Relaxed structures from a DFT study of interstitial Ru in HfO2 (P21/c)

They can include metastable forms, forms that only their symmetry keeps from distorting, and reference structures, such as a clean host or a free molecule. Many lattices were held, and may come from another functional. Learned potentials proposed many of the starting structures, and made any amorphous part.

A supercell with the defect (48 Hf, 96 O and 1 Ru atoms, charge +2), relaxed in HSE06:
145
Lattice="-4.2489 10.3633 -5.2169 4.2489 10.3633 5.2169 11.0918 -5.1816 -5.2374" pbc="T T T"
Hf 7.622 5.361 -8.88
O 6.147 6.515 -7.948
O 6.614 3.852 -7.714
O 6.65 9.024 -7.724
O 8.511 0.909 -7.07
O 8.487 6.057 -7.074
O 3.364 6.082 -7.046
O 8.477 11.235 -7.036
Hf 5.063 4.968 -6.74
Hf 5.083 10.147 -6.748
Hf 7.303 2.371 -6.325
Hf 2.212 7.546 -6.329
Hf 7.32 7.556 -6.316
O 9.017 -1.707 -6.024
O 3.883 3.486 -6.034
O 8.993 3.49 -5.979
O 9.023 8.65 -6.032
O 3.862 8.691 -5.992
O -1.295 8.929 -5.885
O 5.753 1.26 -5.39
O 10.878 6.449 -5.404
O 10.867 11.64 -5.362
O 10.878 -3.922 -5.337
O 10.856 1.25 -5.334
O 5.735 6.443 -5.344
O 0.622 6.478 -5.339
O 5.724 11.619 -5.336
O 6.206 3.925 -5.122
O 6.209 9.096 -5.12
O 0.99 9.194 -5.025
O 8.069 1.697 -4.461
O 8.064 6.878 -4.451
Ru -0.666 10.443 -4.526
O 2.932 12.078 -4.45
O 2.933 6.898 -4.443
O -2.097 11.932 -4.443
O 8.033 12.078 -4.438
Hf 9.757 -2.373 -4.152
Hf 4.648 2.807 -4.18
Hf 9.759 7.993 -4.156
Hf 9.73 13.158 -4.152
Hf -0.437 13.299 -4.157
Hf 9.765 2.803 -4.125
Hf -0.437 7.848 -4.072
Hf 4.672 7.966 -4.147
Hf 4.658 13.181 -4.138
Hf 6.916 0.21 -3.757
Hf 11.967 0.217 -3.7
Hf 1.797 5.38 -3.693
Hf 6.882 5.388 -3.71
Hf 11.998 5.4 -3.709
Hf 6.863 10.575 -3.711
Hf 11.988 10.577 -3.711
Hf 6.878 15.762 -3.724
Hf 1.887 10.574 -3.647
O 8.598 -0.887 -3.411
O 3.475 4.284 -3.401
O 8.574 4.283 -3.402
O 3.489 9.442 -3.358
O 8.585 9.489 -3.44
O 3.451 14.654 -3.383
O 8.584 14.68 -3.42
O -1.79 9.299 -3.29
O 0.094 11.598 -2.941
O 5.354 1.332 -2.834
O 10.425 6.514 -2.762
O 10.433 11.698 -2.76
O 10.415 1.329 -2.725
O 0.22 6.459 -2.698
O 5.311 6.506 -2.736
O 5.284 11.693 -2.728
O 5.312 16.873 -2.744
O 5.793 -1.351 -2.532
O 0.68 3.839 -2.496
O 5.783 3.844 -2.51
O 10.898 3.851 -2.503
O 5.79 9.028 -2.504
O 10.902 9.035 -2.526
O 0.666 14.181 -2.497
O 5.78 14.218 -2.513
O 0.636 8.983 -2.428
O 2.545 0.997 -1.957
O 7.626 0.887 -1.851
Hf 4.247 -0.143 -1.766
O 2.535 6.078 -1.828
O 7.625 6.061 -1.844
O 12.73 6.058 -1.827
O 7.615 11.247 -1.85
O 2.478 11.255 -1.797
O 2.564 16.535 -1.849
Hf 9.326 10.151 -1.561
Hf -0.897 4.96 -1.509
Hf 4.233 4.981 -1.534
Hf 9.337 4.973 -1.547
Hf -0.907 10.104 -1.456
Hf 4.242 10.132 -1.498
Hf -0.904 15.343 -1.512
Hf 4.229 15.35 -1.545
Hf 1.315 2.379 -1.12
Hf 6.483 2.393 -1.135
Hf 11.545 2.376 -1.099
Hf 1.346 7.54 -1.054
Hf 6.454 7.553 -1.11
Hf 11.558 7.563 -1.116
Hf 6.436 12.736 -1.113
Hf 1.318 17.955 -1.073
Hf 1.364 12.788 -1.036
O 3 3.522 -0.761
O 8.156 3.484 -0.795
O 13.256 3.462 -0.82
O 8.165 8.644 -0.834
O 3.027 8.669 -0.77
O 3.026 13.886 -0.769
O 4.841 1.343 -0.283
O 9.995 6.444 -0.144
O 4.879 6.46 -0.116
O 4.855 11.636 -0.118
O 0.253 3.904 0.124
O 10.46 3.928 0.103
O 5.364 3.965 0.104
O 5.349 9.112 0.095
O 10.473 9.107 0.078
O 0.24 14.301 0.112
O 5.353 14.308 0.102
O 0.204 19.464 0.128
O 0.224 9.105 0.15
O 7.218 6.873 0.745
O 7.199 12.054 0.727
O 2.109 17.211 0.737
O 2.081 6.886 0.819
O 12.299 6.899 0.772
O 2.071 12.109 0.814
Hf 8.92 7.968 1.031
Hf 3.786 7.988 1.091
Hf 3.792 13.196 1.098
Hf 6.035 5.442 1.52
Hf 5.972 10.605 1.482
O 7.675 9.44 1.749
O 2.588 4.3 1.831
O 2.612 9.496 1.816
O 2.61 14.67 1.834
O 4.457 6.513 2.505
O 4.422 11.703 2.496
O 4.922 9.046 2.723
Hf 3.337 10.146 3.697
